Relaxed structures from a DFT study of these cases:
- the reaction O-H* + HfI4 → O-HfI3* + HI on amorphous SiO2 with 4.1 OH per nm²
- HfI4 adsorbed on amorphous SiO2 with 4.1 OH per nm²

They can include metastable forms and reference structures, such as a clean host or a free molecule. Learned potentials proposed many of the starting structures, and made any amorphous part.

A slab (H11HfI3O60Si29), relaxed in r2SCAN+rVV10 with the first 34 atoms held:
104
Lattice="12.0481 0 0 -0.1842 12.0409 0 0 0 30" pbc="T T F"
H 6.495 8.504 6
H 1.397 2.37 6.221
H 5.891 4.253 6.189
H 11.44 11.547 6.236
O 0.269 11.59 6.618
O 0.771 2.226 6.933
O 8.161 3.645 7.092
H 10.634 4.226 7.212
Si 6.606 3.958 7.436
Si 6.571 8.685 7.449
Si 0.771 0.764 7.654
O 7.192 10.182 7.744
H 2.94 4.14 7.884
Si 9.444 3.98 8.027
O 5.941 2.668 8.148
O 7.549 7.546 8.092
O 5.076 8.57 8.086
O 2.237 0.405 8.21
O 6.488 5.182 8.481
O 9.145 0.083 8.704
O 11.695 0.874 8.784
O 9.067 5.368 8.81
O 3.884 10.753 8.875
O 9.703 2.679 8.951
Si 7.654 6.183 8.968
Si 7.948 10.878 9
Si 3.326 0.06 9.346
Si 10.2 1.178 9.301
Si 4.285 9.267 9.312
O 8.806 9.659 9.647
O 2.968 8.441 9.835
O 6.863 11.426 10.101
O 5.329 9.28 10.562
O 2.308 11.819 10.685
Si 3.015 4.299 9.331
O 3.027 5.895 9.458
O 4.47 1.162 9.656
Si 5.359 2.512 9.66
O 4.38 3.743 9.99
O 1.802 3.612 10.159
O 7.306 6.463 10.515
Si 2.856 7.021 10.571
O 6.541 2.611 10.772
O 10.343 1.096 10.903
Si 9.184 9.488 11.222
O 1.407 6.79 11.266
O 10.657 10.036 11.514
O 11.728 3.279 11.55
O 4.133 7.034 11.585
O 9.038 3.178 11.747
Si 1.296 3.322 11.674
O 9.006 7.973 11.741
Si 7.086 11.501 11.707
Si 10.449 2.366 11.916
Si 4.974 8.398 11.924
Si 7.604 2.444 11.98
Si 7.673 7.075 11.951
Si 2.004 0.291 12.138
O 7.949 0.867 12.07
O 8.142 10.353 12.105
O 1.959 1.928 12.211
O 0.315 11.824 12.37
O 6.407 7.93 12.531
O 1.681 4.589 12.649
Si 1.164 6.138 12.735
O 5.833 11.339 12.711
Si 11.388 10.638 12.826
O 4 9.253 12.881
O 8.013 5.905 13.004
O 11.693 6.167 13.327
O 2.75 11.613 13.254
O 10.718 1.84 13.407
O 0.185 9.381 13.393
O 7.065 2.833 13.455
O 1.916 7.211 13.711
O 10.308 11.292 13.869
Si 3.374 10.288 13.966
H 7.953 10.348 14.348
Si 1.133 8.499 14.368
Si 5.938 11.339 14.37
Si 10.252 0.751 14.504
Si 8.593 5.647 14.48
O 9.251 4.184 14.642
Si 7.323 1.96 14.823
O 6.184 0.821 14.88
O 8.727 1.14 14.887
Si 11.291 6.517 14.886
O 9.691 6.769 14.893
O 2.276 9.508 14.881
O 7.152 10.407 14.878
O 4.559 10.74 14.944
H 10.05 4.139 15.19
H 6.524 6.282 15.18
O 0.095 7.799 15.418
O 7.271 5.738 15.485
O 11.188 0.817 15.818
O 11.565 5.212 15.823
O 7.109 2.937 16.084
H 0.327 5.143 16.333
I 4.2 5.722 16.328
H 10.872 1.278 16.596
Hf 6.494 4.363 17.176
I 8.61 5.35 18.569
I 5.254 2.95 19.117
